Relaxed structures: Fm-3m ZrB12(110) on Pnma Na2S5(011)

3 cells of ZrB12(110) on 1 of Na2S5(011), with [001] along [100]; the film is strained by +2.5% and −1.2% in the plane and −0.4% along its normal. The learned potential PET-MAD placed the film on the substrate, for up to three pairs of terminations. DFT then relaxed up to 6 Å on each side of the interface, with the rest of the substrate held and the rest of the film rigid, and the same atoms of each slab alone.

The interface (144 B, 32 Na, 80 S and 12 Zr atoms), relaxed in r2SCAN+rVV10:
268
Lattice="7.5733 0 0 0 15.488 0 0 0 46.08" pbc="T T F"
S 6.461 11.017 7.133
S 5.112 3.135 7.291
S 4.283 5.028 7.429
S 7.165 12.923 7.381
Na 7.294 7.17 7.968
S 4.23 1.876 8.653
S 7.281 9.832 8.652
S 6.076 13.819 8.859
S 5.203 5.985 9.028
S 1.566 6.329 9.773
Na 4.173 12.025 9.81
S 2.261 14.192 9.822
Na 7.101 4.087 9.992
Na 7.517 0.325 10.163
Na 3.789 8.106 10.245
Na 3.392 4.192 10.306
S 6.038 9.826 10.299
Na 0.378 12.16 10.273
S 5.28 2.033 10.43
S 2.232 10.205 11.27
S 1.503 2.403 11.354
S 0.343 6.545 11.435
S 3.449 14.324 11.478
S 3.454 11.145 12.647
S 0.32 3.408 12.713
S 4.847 5.177 12.651
Na 7.56 9.172 12.749
S 6.503 12.934 12.656
Na 3.783 1.382 12.787
S 1.098 5.319 12.928
S 4.098 7.104 12.903
S 7.259 14.853 12.896
S 2.7 13.05 12.956
S 6.034 0.353 14.223
S 4.098 3.968 14.155
S 5.326 8.097 14.223
S 7.262 11.713 14.155
S 2.247 0.712 15.123
S 1.539 8.456 15.123
Na 7.179 6.203 15.223
Na 4.182 13.947 15.223
Na 0 2.426 15.462
Na 3.787 10.17 15.462
Na 3.392 6.394 15.702
Na 0.395 14.138 15.702
S 5.326 4.141 15.801
S 6.034 11.885 15.801
S 1.539 4.5 16.702
S 2.247 12.245 16.702
S 3.475 0.885 16.769
S 0.311 8.629 16.769
S 0.311 5.508 18.014
S 4.867 7.31 17.998
S 3.475 13.252 18.014
S 6.493 15.054 17.998
Na 3.787 3.49 18.128
Na 0 11.234 18.128
S 7.262 1.472 18.241
S 4.098 9.216 18.241
S 1.08 7.414 18.257
S 2.707 15.158 18.257
S 4.098 6.095 19.486
S 7.262 13.839 19.486
S 6.034 2.48 19.554
S 5.326 10.224 19.554
S 2.247 2.839 20.454
S 1.539 10.583 20.454
Na 4.182 0.586 20.554
Na 7.179 8.33 20.554
Na 0 4.553 20.793
Na 3.787 12.297 20.793
Na 0.395 0.777 21.033
Na 3.392 8.521 21.033
S 5.326 6.268 21.132
S 6.034 14.012 21.132
S 1.539 6.627 22.033
S 2.247 14.371 22.033
S 3.475 3.012 22.1
S 0.311 10.756 22.1
S 4.992 9.395 23.217
S 6.399 1.84 23.369
S 0.359 7.63 23.393
Na 0.047 13.436 23.435
S 3.459 15.388 23.354
S 2.671 1.8 23.596
Na 3.689 5.539 23.603
S 1.131 9.543 23.581
S 4.286 11.299 23.584
S 7.176 3.728 23.721
S 4.346 8.217 24.779
S 7.089 0.586 24.859
S 5.588 12.213 24.912
S 5.969 4.636 25.121
S 1.893 12.391 25.337
S 2.008 4.545 26.046
Na 0.026 10.452 26.049
Na 3.975 14.207 25.963
Na 4.05 2.663 26.051
Na 0.336 6.729 26.169
S 5.717 8.446 26.312
S 0.589 13.518 26.442
S 5.832 0.656 26.506
Na 3.801 10.601 26.545
Na 7.378 2.87 27.211
S 1.627 15.09 27.286
S 3.325 4.902 27.61
S 1.862 8.841 27.595
Na 4.109 7.343 28.122
S 2.192 2.015 28.659
S 7.222 5.482 28.693
S 2.427 12.203 28.739
S 6.89 11.339 28.806
B 5.31 11.532 29.679
B 6.248 12.949 29.706
B 5.94 6.19 29.847
Zr 2.214 9.65 29.834
Zr 2.158 14.688 29.797
Zr 2.206 4.39 29.889
B 6.005 7.935 30.002
B 5.892 0.922 30.091
B 5.938 2.645 30.138
B 4.588 3.575 30.449
B 4.59 8.733 30.423
B 7.405 8.721 30.379
B 4.606 15.407 30.354
B 7.343 0.115 30.53
B 2.213 1.807 30.481
B 4.687 5.263 30.519
B 7.422 10.402 30.481
B 4.79 13.702 30.529
B 7.308 13.927 30.471
B 7.339 3.446 30.583
B 7.384 5.173 30.583
B 2.212 6.805 30.571
B 4.551 10.422 30.57
B 2.249 12.185 30.582
B 3.438 0.844 31.29
B 5.981 4.25 31.322
B 1.082 7.881 31.307
B 3.327 7.885 31.308
B 5.995 9.483 31.279
B 0.997 0.906 31.39
B 1.006 2.665 31.42
B 3.469 2.663 31.386
B 0.922 6.092 31.428
B 3.527 6.107 31.41
B 0.945 11.288 31.405
B 0.924 13.05 31.372
B 5.99 14.852 31.357
B 3.401 11.222 31.474
B 3.556 12.972 31.47
B 2.231 0.046 32.335
B 2.235 3.561 32.332
B 2.23 5.246 32.316
B 2.226 13.865 32.303
Zr 5.978 6.919 32.375
B 2.202 8.738 32.377
B 2.171 10.413 32.406
Zr 5.935 12.147 32.441
Zr 6.152 1.787 32.475
B 5.99 9.542 33.025
B 3.548 0.95 33.081
B 6.014 4.367 33.064
B 0.897 7.839 33.124
B 3.515 7.849 33.135
B 5.998 14.749 33.076
B 0.956 0.925 33.165
B 0.96 2.69 33.19
B 3.519 2.7 33.159
B 0.93 6.083 33.187
B 3.513 6.091 33.186
B 0.889 11.275 33.182
B 3.497 11.282 33.2
B 0.908 13.025 33.154
B 3.492 13.038 33.221
B 4.723 0.132 33.963
B 7.299 0.108 33.98
B 2.249 1.787 34.047
B 4.743 3.503 33.973
B 7.291 3.506 33.987
B 4.739 5.264 33.966
B 7.272 5.266 33.96
B 2.214 6.972 34.041
B 4.735 8.67 33.951
B 7.252 8.66 33.953
B 4.734 10.439 33.959
B 7.249 10.432 33.952
B 7.259 13.837 33.962
B 4.739 13.855 33.985
B 2.195 12.136 34.062
B 6.006 0.956 34.865
B 6.001 2.633 34.865
Zr 2.214 4.377 34.861
B 6.006 6.118 34.865
B 6.001 7.796 34.865
Zr 2.214 9.539 34.861
B 6.006 11.281 34.865
B 6.001 12.959 34.865
Zr 2.214 14.702 34.861
B 4.689 0.1 35.736
B 7.317 0.098 35.737
B 4.689 5.262 35.736
B 7.317 5.261 35.737
B 4.689 10.425 35.736
B 7.317 10.423 35.737
B 2.216 1.808 35.755
B 4.74 3.504 35.751
B 7.264 3.503 35.751
B 2.216 6.971 35.755
B 4.74 8.666 35.751
B 7.264 8.666 35.751
B 2.216 12.133 35.755
B 4.74 13.829 35.751
B 7.264 13.828 35.751
B 0.924 0.901 36.65
B 3.509 0.9 36.649
B 0.883 2.645 36.575
B 3.551 2.644 36.577
B 6.002 4.48 36.579
B 0.924 6.064 36.65
B 3.509 6.063 36.649
B 0.883 7.808 36.575
B 3.551 7.807 36.577
B 6.002 9.642 36.579
B 0.924 11.226 36.65
B 3.509 11.226 36.649
B 0.883 12.971 36.575
B 3.551 12.969 36.577
B 6.002 14.805 36.579
Zr 6.002 1.78 37.227
Zr 6.002 6.943 37.227
Zr 6.002 12.106 37.227
B 2.216 5.118 37.424
B 2.216 10.28 37.424
B 2.216 15.443 37.424
B 2.216 3.416 37.613
B 2.216 8.579 37.613
B 2.216 13.741 37.613
B 0.718 2.625 38.34
B 3.715 2.628 38.344
B 6 4.75 38.314
B 0.718 7.788 38.34
B 3.715 7.791 38.344
B 6 9.913 38.314
B 0.718 12.95 38.34
B 3.715 12.954 38.344
B 6 15.076 38.314
B 1.23 0.828 38.577
B 3.199 0.829 38.575
B 1.23 5.991 38.577
B 3.199 5.992 38.575
B 1.23 11.153 38.577
B 3.199 11.154 38.575
B 2.217 2.215 38.976
B 5.154 3.421 39.01
B 6.854 3.423 39.013
B 4.428 4.942 38.963
B 7.569 4.948 38.972
B 2.217 7.377 38.976
B 5.154 8.583 39.01
B 6.854 8.586 39.013
B 4.428 10.105 38.963
B 7.569 10.111 38.972
B 2.217 12.54 38.976
B 5.154 13.746 39.01
B 6.854 13.749 39.013
B 4.428 15.268 38.963
B 7.569 15.274 38.972

The strained slab of Fm-3m ZrB12(110) alone (144 B and 12 Zr atoms), relaxed in r2SCAN+rVV10:
156
Lattice="7.5733 0 0 0 15.488 0 0 0 22.4" pbc="T T F"
B 6.11 2.398 6.679
Zr 2.324 4.175 6.697
B 6.097 7.559 6.679
Zr 2.32 9.338 6.697
B 6.109 12.723 6.679
Zr 2.33 14.502 6.697
B 6.121 0.768 6.808
B 6.114 5.929 6.808
B 6.116 11.093 6.808
B 4.682 5.054 7.109
B 7.54 5.054 7.109
B 4.682 10.22 7.109
B 7.539 10.213 7.108
B 4.687 15.383 7.113
B 7.543 15.376 7.105
B 2.328 1.894 7.175
B 4.83 3.405 7.178
B 7.395 3.405 7.184
B 2.325 7.058 7.176
B 4.826 8.572 7.173
B 7.388 8.563 7.191
B 2.326 12.221 7.175
B 4.832 13.733 7.181
B 7.395 13.728 7.183
B 1.228 0.802 7.966
B 3.429 0.804 7.972
B 6.112 4.494 7.986
B 1.226 5.966 7.969
B 3.425 5.966 7.967
B 6.111 9.659 7.987
B 1.226 11.128 7.968
B 3.426 11.13 7.968
B 6.115 14.821 7.987
B 1.004 2.544 8.103
B 3.649 2.546 8.102
B 1.002 7.707 8.106
B 3.649 7.708 8.1
B 1.002 12.869 8.103
B 3.65 12.871 8.102
B 2.326 3.416 8.989
B 2.326 5.102 9.032
B 2.326 8.579 8.988
B 2.326 10.265 9.032
B 2.326 13.742 8.988
B 2.327 15.427 9.032
Zr 6.104 1.804 9.148
Zr 6.129 6.967 9.148
Zr 6.113 12.13 9.148
B 6.113 4.385 9.729
B 6.113 9.548 9.729
B 6.113 14.711 9.729
B 1.032 0.871 9.797
B 3.618 0.87 9.802
B 1.035 6.034 9.8
B 3.621 6.034 9.798
B 1.033 11.197 9.798
B 3.619 11.196 9.8
B 1.028 2.621 9.875
B 3.622 2.621 9.875
B 1.032 7.784 9.878
B 3.626 7.783 9.872
B 1.03 12.947 9.876
B 3.623 12.946 9.874
B 4.828 0.066 10.64
B 7.398 0.067 10.637
B 4.856 3.466 10.648
B 7.368 3.464 10.647
B 4.829 5.23 10.638
B 7.399 5.228 10.638
B 4.858 8.627 10.646
B 7.37 8.629 10.649
B 4.828 10.392 10.639
B 7.399 10.393 10.638
B 4.857 13.791 10.647
B 7.368 13.791 10.647
B 2.325 1.742 10.738
B 2.329 6.904 10.738
B 2.326 12.067 10.738
B 6.116 0.904 11.544
B 6.111 2.581 11.543
Zr 2.324 4.325 11.54
B 6.116 6.066 11.544
B 6.111 7.744 11.543
Zr 2.324 9.488 11.54
B 6.116 11.229 11.544
B 6.111 12.907 11.543
Zr 2.324 14.65 11.54
B 4.799 0.048 12.415
B 7.427 0.046 12.415
B 2.326 1.756 12.433
B 4.851 3.452 12.43
B 7.374 3.451 12.429
B 4.799 5.211 12.415
B 7.427 5.209 12.415
B 2.326 6.919 12.433
B 4.851 8.615 12.43
B 7.374 8.614 12.429
B 4.799 10.373 12.415
B 7.427 10.371 12.415
B 2.326 12.081 12.433
B 4.851 13.777 12.43
B 7.374 13.776 12.429
B 1.034 0.849 13.329
B 3.619 0.849 13.328
B 0.994 2.594 13.254
B 3.662 2.592 13.255
B 6.112 4.428 13.257
B 1.034 6.012 13.329
B 3.619 6.011 13.328
B 0.994 7.756 13.254
B 3.662 7.755 13.255
B 6.112 9.591 13.257
B 1.034 11.175 13.329
B 3.619 11.174 13.328
B 0.994 12.919 13.254
B 3.662 12.918 13.255
B 6.112 14.753 13.257
Zr 6.113 1.728 13.905
Zr 6.113 6.891 13.905
Zr 6.113 12.054 13.905
B 2.327 5.066 14.103
B 2.327 10.228 14.103
B 2.327 15.391 14.103
B 2.326 3.364 14.291
B 2.326 8.527 14.291
B 2.326 13.69 14.291
B 0.828 2.573 15.018
B 3.825 2.576 15.022
B 6.11 4.699 14.993
B 0.828 7.736 15.018
B 3.825 7.739 15.022
B 6.11 9.861 14.993
B 0.828 12.899 15.018
B 3.825 12.902 15.022
B 6.11 15.024 14.993
B 1.341 0.776 15.255
B 3.31 0.777 15.254
B 1.341 5.939 15.255
B 3.31 5.94 15.254
B 1.341 11.102 15.255
B 3.31 11.103 15.254
B 4.538 4.891 15.642
B 4.538 10.053 15.642
B 4.538 15.216 15.642
B 2.327 2.163 15.655
B 5.264 3.369 15.688
B 6.965 3.372 15.692
B 0.106 4.896 15.651
B 2.327 7.326 15.655
B 5.264 8.531 15.688
B 6.965 8.534 15.692
B 0.106 10.059 15.651
B 2.327 12.488 15.655
B 5.264 13.694 15.688
B 6.965 13.697 15.692
B 0.106 15.222 15.651

The interface (144 B, 32 Na, 80 S and 12 Zr atoms), relaxed in r2SCAN+rVV10:
268
Lattice="7.5733 0 0 0 15.488 0 0 0 46.08" pbc="T T F"
S 6.461 11.017 6.984
S 5.112 3.135 7.142
S 7.165 12.923 7.232
S 4.283 5.028 7.28
Na 7.294 7.17 7.819
S 4.23 1.876 8.503
S 7.281 9.832 8.503
S 6.076 13.819 8.71
S 5.203 5.985 8.879
S 1.566 6.329 9.624
Na 4.173 12.025 9.661
S 2.261 14.192 9.673
Na 7.101 4.087 9.843
Na 7.517 0.325 10.014
Na 3.789 8.106 10.096
S 6.038 9.826 10.149
Na 0.378 12.16 10.124
Na 3.392 4.192 10.157
S 5.28 2.033 10.281
S 2.232 10.205 11.12
S 1.503 2.403 11.205
S 0.343 6.545 11.285
S 3.449 14.324 11.329
S 4.847 5.177 12.502
S 3.454 11.145 12.498
S 6.503 12.934 12.507
Na 3.783 1.382 12.637
S 0.32 3.408 12.563
Na 7.56 9.172 12.6
S 7.259 14.853 12.747
S 1.098 5.319 12.779
S 4.098 7.104 12.754
S 2.7 13.05 12.807
S 4.098 3.968 14.006
S 7.262 11.713 14.006
S 6.034 0.353 14.073
S 5.326 8.097 14.073
S 2.247 0.712 14.974
S 1.539 8.456 14.974
Na 7.179 6.203 15.073
Na 4.182 13.947 15.073
Na 0 2.426 15.313
Na 3.787 10.17 15.313
Na 3.392 6.394 15.552
Na 0.395 14.138 15.552
S 5.326 4.141 15.652
S 6.034 11.885 15.652
S 3.475 0.885 16.62
S 1.539 4.5 16.552
S 0.311 8.629 16.62
S 2.247 12.245 16.552
S 4.867 7.31 17.849
S 6.493 15.054 17.849
S 0.311 5.508 17.865
S 3.475 13.252 17.865
Na 3.787 3.49 17.979
Na 0 11.234 17.979
S 7.262 1.472 18.092
S 1.08 7.414 18.108
S 4.098 9.216 18.092
S 2.707 15.158 18.108
S 4.098 6.095 19.337
S 7.262 13.839 19.337
S 6.034 2.48 19.404
S 5.326 10.224 19.404
S 2.247 2.839 20.305
S 1.539 10.583 20.305
Na 4.182 0.586 20.404
Na 7.179 8.33 20.404
Na 0 4.553 20.644
Na 3.787 12.297 20.644
Na 0.395 0.777 20.883
Na 3.392 8.521 20.883
S 5.326 6.268 20.983
S 6.034 14.012 20.983
S 1.539 6.627 21.883
S 2.247 14.371 21.883
S 3.475 3.012 21.951
S 0.311 10.756 21.951
S 6.595 1.689 23.195
S 0.311 7.615 23.217
S 4.879 9.426 23.189
S 3.475 15.383 23.199
Na 7.565 13.478 23.251
Na 3.612 5.536 23.417
S 4.136 11.339 23.393
S 2.703 1.8 23.453
S 7.176 3.637 23.502
S 1.063 9.534 23.464
S 7.385 0.557 24.742
S 5.385 12.375 24.669
S 5.808 4.499 24.805
S 4.179 8.301 24.787
S 1.654 12.511 25.232
S 1.963 4.561 25.769
Na 7.262 10.723 25.796
Na 3.77 14.289 25.837
Na 7.385 6.454 25.898
Na 3.999 2.604 25.992
S 5.974 0.632 26.255
S 5.555 8.594 26.328
Na 3.604 10.784 26.316
S 3.218 5.755 26.878
S 0.723 13.301 26.929
Na 7.227 3.106 27.03
S 1.524 7.58 27.896
S 3.697 0.415 28.124
S 4.554 4.694 28.108
S 1.917 1.556 28.222
S 2.252 12.589 28.21
S 0.503 9.482 28.412
Na 4.335 8.011 28.679
B 1.854 7.42 29.815
B 4.219 5.106 29.933
B 4.109 0.117 29.96
B 1.854 2.121 29.967
B 6.45 2.423 30.04
B 7.124 3.913 29.976
B 7.008 9.052 29.988
B 1.874 12.565 29.964
B 6.411 12.811 30.014
B 7.111 14.29 30.035
B 1.285 3.916 30.122
B 1.396 9.152 30.099
B 4.202 10.378 30.124
B 6.594 7.402 30.209
B 1.267 14.275 30.182
B 5.218 11.738 30.531
B 5.298 1.351 30.61
B 5.335 6.415 30.619
B 3.101 6.489 30.553
B 3.18 11.715 30.658
B 5.649 15.052 30.725
B 3.061 1.324 30.785
B 0.423 2.623 30.818
B 5.685 4.647 30.777
B 2.722 4.706 30.758
B 0.481 7.857 30.827
B 2.746 9.938 30.808
B 5.698 9.94 30.753
B 0.401 12.929 30.807
B 2.72 15.028 30.826
B 4.208 3.878 31.447
B 4.239 9.074 31.452
B 4.205 14.224 31.479
B 4.22 7.373 31.554
B 4.219 2.209 31.668
B 4.235 12.55 31.699
Zr 0.366 5.612 31.777
Zr 0.384 0.422 31.865
Zr 0.449 10.68 31.881
B 2.973 6.426 32.43
B 5.522 11.586 32.441
B 5.481 1.268 32.476
B 0.471 2.848 32.532
B 2.92 4.657 32.512
B 5.525 4.673 32.512
B 5.442 6.444 32.485
B 0.461 8.027 32.533
B 5.542 9.831 32.527
B 2.967 11.587 32.488
B 0.464 13.162 32.519
B 5.516 15.003 32.507
B 2.998 1.283 32.56
B 2.951 9.818 32.565
B 2.929 14.999 32.552
B 6.75 3.821 33.347
B 6.752 8.982 33.349
B 6.744 14.143 33.34
B 4.24 0.347 33.401
B 1.777 2.067 33.402
B 6.688 2.065 33.374
B 1.716 3.823 33.356
B 4.214 5.495 33.376
B 1.784 7.217 33.361
B 6.678 7.227 33.38
B 1.733 8.974 33.367
B 4.247 10.69 33.366
B 1.778 12.383 33.38
B 6.695 12.388 33.367
B 1.714 14.143 33.361
B 0.438 1.223 34.221
B 0.444 4.697 34.214
B 0.442 6.379 34.211
B 0.452 9.855 34.227
B 0.446 11.545 34.219
B 0.44 15.015 34.221
Zr 4.207 2.969 34.329
Zr 4.212 8.154 34.318
Zr 4.242 13.318 34.336
B 4.235 0.388 35.099
B 1.715 2.064 35.145
B 1.705 3.818 35.136
B 6.764 3.82 35.141
B 4.235 5.551 35.099
B 1.715 7.227 35.145
B 1.705 8.98 35.136
B 6.764 8.983 35.141
B 4.235 10.714 35.099
B 1.715 12.389 35.145
B 1.705 14.143 35.136
B 6.764 14.146 35.141
B 6.747 2.063 35.151
B 6.747 7.226 35.151
B 6.747 12.388 35.151
B 2.917 4.675 35.927
B 5.551 4.674 35.933
B 2.917 9.837 35.927
B 5.551 9.837 35.933
B 2.917 15 35.927
B 5.551 14.999 35.933
B 2.929 1.256 35.989
B 5.538 1.254 36.005
B 2.929 6.419 35.989
B 5.538 6.417 36.005
B 2.929 11.582 35.989
B 5.538 11.58 36.005
B 0.446 2.911 36.063
B 0.446 8.074 36.063
B 0.446 13.237 36.063
Zr 0.485 0.315 36.627
Zr 0.485 5.478 36.627
Zr 0.485 10.641 36.627
B 4.227 2.176 36.749
B 4.227 7.339 36.749
B 4.227 12.502 36.749
B 4.231 3.869 36.773
B 4.231 9.032 36.773
B 4.231 14.194 36.773
B 2.905 4.724 37.693
B 5.548 4.733 37.698
B 2.905 9.887 37.693
B 5.548 9.895 37.698
B 2.905 15.049 37.693
B 5.548 15.058 37.698
B 3.108 1.336 37.818
B 5.332 1.341 37.83
B 0.436 2.823 37.813
B 3.108 6.499 37.818
B 5.332 6.503 37.83
B 0.436 7.986 37.813
B 3.108 11.661 37.818
B 5.332 11.666 37.83
B 0.436 13.148 37.813
B 4.222 0.24 38.548
B 4.222 5.403 38.548
B 4.222 10.566 38.548
B 1.764 3.872 38.645
B 1.764 9.034 38.645
B 1.764 14.197 38.645
B 1.871 2.195 38.685
B 6.569 2.204 38.692
B 6.679 3.872 38.652
B 1.871 7.358 38.685
B 6.569 7.367 38.692
B 6.679 9.035 38.652
B 1.871 12.521 38.685
B 6.569 12.529 38.692
B 6.679 14.197 38.652
B 0.431 1.345 39.011
B 0.431 6.508 39.011
B 0.431 11.671 39.011
Zr 4.215 3.119 39.064
B 0.434 4.803 39.092
Zr 4.215 8.282 39.064
B 0.434 9.965 39.092
Zr 4.215 13.445 39.064
B 0.434 15.128 39.092

The strained slab of Fm-3m ZrB12(110) alone (144 B and 12 Zr atoms), relaxed in r2SCAN+rVV10:
156
Lattice="7.5733 0 0 0 15.488 0 0 0 22.4" pbc="T T F"
B 1.424 3.95 6.6
B 7.263 3.952 6.601
B 1.424 9.112 6.6
B 7.263 9.115 6.601
B 1.423 14.275 6.6
B 7.263 14.277 6.601
B 2.039 2.422 6.693
B 6.645 2.424 6.691
B 2.04 7.585 6.694
B 6.644 7.587 6.692
B 2.039 12.746 6.693
B 6.645 12.749 6.691
B 4.344 0.049 6.794
B 4.344 5.211 6.794
B 4.344 10.374 6.794
B 3.269 1.385 7.153
B 5.417 1.386 7.151
B 3.271 6.548 7.153
B 5.415 6.549 7.151
B 3.27 11.711 7.153
B 5.415 11.712 7.151
B 2.833 4.733 7.348
B 2.833 9.896 7.348
B 2.833 15.058 7.348
B 5.856 4.736 7.352
B 5.856 9.899 7.352
B 5.856 15.061 7.351
B 0.555 2.674 7.507
B 0.555 7.836 7.507
B 0.555 12.998 7.507
B 4.344 3.922 8.033
B 4.344 9.085 8.033
B 4.344 14.248 8.033
B 4.343 2.237 8.214
B 4.343 7.4 8.215
B 4.343 12.563 8.215
Zr 0.56 0.381 8.393
Zr 0.56 5.542 8.393
Zr 0.56 10.705 8.393
B 3.095 1.296 9.06
B 5.594 1.294 9.059
B 3.037 4.696 9.122
B 5.652 4.694 9.124
B 3.094 6.458 9.059
B 5.595 6.457 9.058
B 3.037 9.858 9.122
B 5.652 9.857 9.124
B 3.095 11.621 9.06
B 5.594 11.62 9.059
B 3.037 15.021 9.122
B 5.652 15.02 9.124
B 0.556 2.833 9.188
B 0.556 7.995 9.188
B 0.556 13.158 9.188
B 4.345 0.355 9.964
B 1.919 2.087 9.992
B 6.768 2.086 9.996
B 1.833 3.836 9.954
B 6.854 3.836 9.958
B 4.345 5.518 9.964
B 1.919 7.25 9.992
B 6.768 7.249 9.995
B 1.833 8.999 9.954
B 6.854 8.999 9.958
B 4.345 10.681 9.964
B 1.919 12.412 9.992
B 6.768 12.412 9.996
B 1.833 14.162 9.954
B 6.854 14.161 9.958
B 0.557 1.252 10.787
B 0.557 4.716 10.805
B 0.557 6.415 10.787
B 0.557 9.879 10.805
B 0.557 11.577 10.787
B 0.557 15.042 10.805
Zr 4.324 3.024 10.952
Zr 4.324 8.187 10.952
Zr 4.324 13.35 10.952
B 4.347 0.407 11.701
B 1.827 2.083 11.746
B 1.817 3.836 11.737
B 6.875 3.839 11.742
B 4.347 5.57 11.701
B 1.827 7.245 11.746
B 1.817 8.999 11.737
B 6.875 9.002 11.742
B 4.347 10.732 11.701
B 1.827 12.408 11.746
B 1.817 14.162 11.737
B 6.875 14.165 11.742
B 6.858 2.082 11.753
B 6.858 7.244 11.753
B 6.858 12.407 11.753
B 3.029 4.693 12.528
B 5.663 4.693 12.534
B 3.029 9.856 12.528
B 5.663 9.855 12.534
B 3.029 15.019 12.528
B 5.663 15.018 12.534
B 3.041 1.275 12.59
B 5.65 1.273 12.606
B 3.041 6.438 12.59
B 5.65 6.436 12.606
B 3.041 11.6 12.59
B 5.65 11.598 12.606
B 0.557 2.93 12.664
B 0.557 8.093 12.664
B 0.557 13.255 12.664
Zr 0.596 0.334 13.229
Zr 0.596 5.497 13.229
Zr 0.596 10.66 13.229
B 4.339 2.195 13.35
B 4.342 3.888 13.374
B 4.339 7.358 13.35
B 4.342 9.05 13.374
B 4.339 12.52 13.35
B 4.342 14.213 13.374
B 3.017 4.743 14.294
B 5.66 4.751 14.299
B 3.017 9.905 14.294
B 5.66 9.914 14.299
B 3.017 15.068 14.294
B 5.66 15.077 14.299
B 3.22 1.355 14.42
B 5.443 1.359 14.431
B 0.547 2.842 14.414
B 3.22 6.518 14.42
B 5.443 6.522 14.431
B 0.547 8.004 14.414
B 3.22 11.68 14.42
B 5.443 11.685 14.431
B 0.547 13.167 14.414
B 4.334 0.259 15.15
B 4.334 5.422 15.15
B 4.334 10.585 15.15
B 1.876 3.89 15.246
B 1.876 9.053 15.246
B 1.876 14.216 15.246
B 1.983 2.214 15.286
B 6.68 2.223 15.294
B 6.791 3.891 15.254
B 1.983 7.377 15.286
B 6.68 7.385 15.294
B 6.791 9.053 15.254
B 1.983 12.539 15.286
B 6.68 12.548 15.294
B 6.791 14.216 15.254
B 0.542 1.364 15.612
B 0.542 6.527 15.612
B 0.542 11.69 15.612
Zr 4.327 3.138 15.666
B 0.546 4.821 15.693
Zr 4.327 8.301 15.666
B 0.546 9.984 15.693
Zr 4.327 13.463 15.666
B 0.546 15.147 15.693
